Relaxed structures: Fm-3m CaS(100) on P4/nmm LaSF(001)

5 cells of CaS(100) on 5 of LaSF(001), with [03-1] along [120]; the film is strained by +0.5% and +0.5% in the plane and +0.1% along its normal. The learned potential PET-MAD placed the film on the substrate, for up to three pairs of terminations. DFT then relaxed up to 6 Å on each side of the interface, with the rest of the substrate held and the rest of the film rigid, and the same atoms of each slab alone.

The interface (35 Ca, 30 F, 30 La and 65 S atoms), relaxed in r2SCAN+rVV10:
160
Lattice="4.0386 8.0772 0 -8.0772 4.0386 0 0 0 53.76" pbc="T T F"
S -6.056 4.04 7.38
S -2.017 4.04 7.38
S -6.056 8.078 7.38
S -2.017 8.078 7.38
S 2.022 8.078 7.38
La 0.004 2.014 8.275
La -4.034 6.053 8.275
La 0.004 6.053 8.275
La -4.034 10.092 8.275
La 0.004 10.092 8.275
F -2.017 2.016 9.89
F -4.033 4.034 9.892
F 0.006 4.034 9.892
F -6.055 6.054 9.89
F -2.017 6.054 9.89
F 2.022 6.054 9.89
F -4.033 8.072 9.892
F 0.006 8.072 9.892
F -2.017 10.093 9.89
F -4.033 12.111 9.892
La -6.056 4.037 11.496
La -2.017 4.037 11.496
La -6.056 8.076 11.496
La -2.017 8.076 11.496
La 2.022 8.076 11.496
S -4.039 2.019 12.32
S 0 2.019 12.32
S -4.039 6.058 12.32
S 0 6.058 12.32
S -4.039 10.097 12.32
S -6.058 4.039 14.426
S -2.019 4.039 14.426
S 2.019 4.039 14.426
S -2.019 8.077 14.426
S 2.019 8.077 14.426
La -4.039 2.019 15.248
La 0 2.019 15.248
La -4.039 6.058 15.248
La 0 6.058 15.248
La -4.039 10.097 15.248
F 0 0 16.839
F -2.019 2.019 16.839
F -4.039 4.039 16.839
F 0 4.039 16.839
F -6.058 6.058 16.839
F -2.019 6.058 16.839
F 2.019 6.058 16.839
F -4.039 8.077 16.839
F 0 8.077 16.839
F -2.019 10.096 16.839
La -6.058 4.039 18.43
La -2.019 4.039 18.43
La 2.019 4.039 18.43
La -2.019 8.077 18.43
La 2.019 8.077 18.43
S -4.039 2.019 19.253
S 0 2.019 19.253
S -4.039 6.058 19.253
S 0 6.058 19.253
S -4.039 10.097 19.253
S -6.058 4.039 21.358
S -2.019 4.039 21.358
S 2.019 4.039 21.358
S -2.019 8.077 21.358
S 2.019 8.077 21.358
La 0.006 2.021 22.153
La -4.025 6.069 22.207
La -0.008 6.066 22.189
La -4.031 10.078 22.186
La -0.014 10.094 22.177
F -4.035 4.02 23.747
F -1.982 6.053 23.744
F -4.046 8.076 23.749
F -2.005 2.018 23.8
F 0.007 4.016 23.783
F -6.075 6.046 23.771
F 2.014 6.066 23.758
F 0.008 8.122 23.785
F 4.03 8.074 23.794
F -2.039 10.102 23.785
La -6.054 4.039 25.336
La -2.015 4.042 25.335
La 2.019 8.069 25.304
La -6.056 8.074 25.361
La -2.004 8.09 25.522
S -3.968 6.038 26.147
S 0.015 6.103 26.207
S -4.107 10.01 26.245
S 0.043 2.003 26.304
S -4.092 2.105 26.267
S -1.597 8.147 29.099
Ca 0.452 2.094 29.327
S -2.343 2.543 29.328
S 0.913 4.899 29.335
Ca -4.383 8.607 29.349
Ca -5.146 2.899 29.357
Ca -1.981 5.353 29.392
S -4.823 5.711 29.401
Ca 1.258 7.727 29.424
S -3.986 11.433 29.373
Ca -1.572 8.166 32.149
S 0.454 2.108 32.187
Ca -2.35 2.52 32.155
S -5.183 2.884 32.159
Ca 0.882 4.907 32.155
S -1.95 5.356 32.161
Ca -4.805 5.736 32.163
S 1.246 7.759 32.161
S -4.365 8.572 32.16
Ca -3.97 11.407 32.16
Ca 0.466 2.105 34.995
S -2.361 2.509 34.995
Ca -5.188 2.913 34.995
S 0.87 4.932 34.995
Ca -1.958 5.336 34.995
S -4.785 5.74 34.995
Ca 1.273 7.759 34.995
S -1.554 8.163 34.995
Ca -4.381 8.567 34.995
S -3.977 11.394 34.995
S 0.466 2.105 37.839
Ca -2.361 2.509 37.839
S -5.188 2.913 37.839
Ca 0.87 4.932 37.839
S -1.958 5.336 37.839
Ca -4.785 5.74 37.839
S 1.273 7.759 37.839
Ca -1.554 8.163 37.839
S -4.381 8.567 37.839
Ca -3.977 11.394 37.839
Ca 0.466 2.105 40.684
S -2.361 2.509 40.684
Ca -5.188 2.913 40.684
S 0.87 4.932 40.684
Ca -1.958 5.336 40.684
S -4.785 5.74 40.684
Ca 1.273 7.759 40.684
S -1.554 8.163 40.684
Ca -4.381 8.567 40.684
S -3.977 11.394 40.684
S 0.468 2.105 43.502
Ca -2.357 2.508 43.537
S -5.186 2.912 43.502
Ca 0.874 4.932 43.537
S -1.955 5.335 43.502
Ca -4.78 5.739 43.537
S 1.275 7.759 43.502
Ca -1.549 8.162 43.537
S -4.378 8.566 43.502
Ca -3.972 11.393 43.537
Ca 0.472 2.103 46.289
Ca -5.182 2.91 46.289
Ca -1.952 5.333 46.289
Ca 1.279 7.757 46.289
Ca -4.375 8.564 46.289
S -2.356 2.508 46.372
S 0.875 4.931 46.372
S -4.779 5.739 46.372
S -1.548 8.162 46.372
S -3.971 11.393 46.372

The strained slab of Fm-3m CaS(100) alone (35 Ca and 35 S atoms), relaxed in r2SCAN+rVV10:
70
Lattice="4.0386 8.0772 0 -8.0772 4.0386 0 0 0 30.24" pbc="T T F"
S -2.351 2.509 6.587
S 0.88 4.933 6.588
S -4.774 5.74 6.587
S -1.543 8.164 6.587
S -3.966 11.395 6.588
Ca 0.477 2.104 6.671
Ca -5.177 2.912 6.672
Ca -1.946 5.335 6.672
Ca 1.285 7.759 6.671
Ca -4.369 8.566 6.672
Ca -2.352 2.509 9.423
Ca 0.879 4.933 9.424
Ca -4.774 5.739 9.423
Ca -1.545 8.163 9.423
Ca -3.968 11.394 9.424
S 0.474 2.106 9.455
S -5.18 2.914 9.456
S -1.948 5.337 9.456
S 1.281 7.761 9.455
S -4.372 8.567 9.456
Ca 0.473 2.107 12.276
S -2.354 2.511 12.276
Ca -5.181 2.915 12.276
S 0.877 4.934 12.276
Ca -1.95 5.338 12.276
S -4.777 5.742 12.276
Ca 1.28 7.761 12.276
S -1.546 8.165 12.276
Ca -4.374 8.569 12.276
S -3.97 11.396 12.276
S 0.473 2.107 15.121
Ca -2.354 2.511 15.121
S -5.181 2.915 15.121
Ca 0.877 4.934 15.121
S -1.95 5.338 15.121
Ca -4.777 5.742 15.121
S 1.28 7.761 15.121
Ca -1.546 8.165 15.121
S -4.374 8.569 15.121
Ca -3.97 11.396 15.121
Ca 0.473 2.107 17.965
S -2.354 2.511 17.965
Ca -5.181 2.915 17.965
S 0.877 4.934 17.965
Ca -1.95 5.338 17.965
S -4.777 5.742 17.965
Ca 1.28 7.761 17.965
S -1.546 8.165 17.965
Ca -4.374 8.569 17.965
S -3.97 11.396 17.965
S 0.475 2.107 20.784
Ca -2.349 2.51 20.818
S -5.179 2.914 20.784
Ca 0.881 4.934 20.818
S -1.948 5.338 20.784
Ca -4.773 5.741 20.818
S 1.283 7.761 20.784
Ca -1.542 8.165 20.818
S -4.371 8.569 20.784
Ca -3.965 11.395 20.818
Ca 0.479 2.105 23.571
Ca -5.175 2.912 23.571
Ca -1.944 5.336 23.571
Ca 1.287 7.759 23.571
Ca -4.367 8.566 23.571
S -2.349 2.51 23.653
S 0.882 4.933 23.653
S -4.772 5.741 23.653
S -1.541 8.164 23.653
S -3.964 11.395 23.653
